Relaxed crystal structures

ZrCu5Al7 (Imm2), relaxed in r2SCAN:
{"group": "Imm2", "cell": {"a": 5.049, "b": 8.549, "c": 8.511}, "sites": [["Zr", "2a", 0, 0, 0], ["Cu", "2b", 0, 0.5, 0.2627], ["Cu", "8e", 0.2483, 0.2531, 0.7426], ["Al", "2a", 0, 0, 0.3451], ["Al", "2a", 0, 0, 0.6557], ["Al", "2b", 0, 0.5, 0.7206], ["Al", "4d", 0, 0.3028, 0.4862], ["Al", "4d", 0, 0.3437, 1.0011]]}

LaCu4Al2 (Pnma), relaxed in r2SCAN:
{"group": "Pnma", "cell": {"a": 8.153, "b": 5.129, "c": 10.573}, "sites": [["La", "4c", 0.2564, 0.25, 0.5545], ["Cu", "8d", 0.0696, 0.5083, 0.309], ["Al", "4c", 0.1461, 0.25, 0.8589], ["Al", "4c", 0.3212, 0.25, 0.2466], ["Cu", "4c", 0.0682, 0.25, 0.098], ["Cu", "4c", 0.4064, 0.25, 0.0166]]}

LaCu4Al2 (Pnma), relaxed in LDA:
{"group": "Pnma", "cell": {"a": 8.012, "b": 5.049, "c": 10.362}, "sites": [["La", "4c", 0.2563, 0.25, 0.5548], ["Cu", "8d", 0.0691, 0.5085, 0.309], ["Al", "4c", 0.1449, 0.25, 0.8596], ["Al", "4c", 0.3203, 0.25, 0.2467], ["Cu", "4c", 0.0679, 0.25, 0.0975], ["Cu", "4c", 0.4069, 0.25, 0.0165]]}

Y2Cu5Al5 (Pmmm), relaxed in r2SCAN:
{"group": "Pmmm", "cell": {"a": 4.069, "b": 5.271, "c": 8.977}, "sites": [["Y", "1a", 0, 0, 0], ["Y", "1g", 0, 0.5, 0.5], ["Cu", "1d", 0.5, 0, 0.5], ["Cu", "2q", 0, 0, 0.3373], ["Cu", "2r", 0, 0.5, 0.1674], ["Al", "1f", 0.5, 0.5, 0], ["Al", "4v", 0.5, 0.249, 0.2607]]}
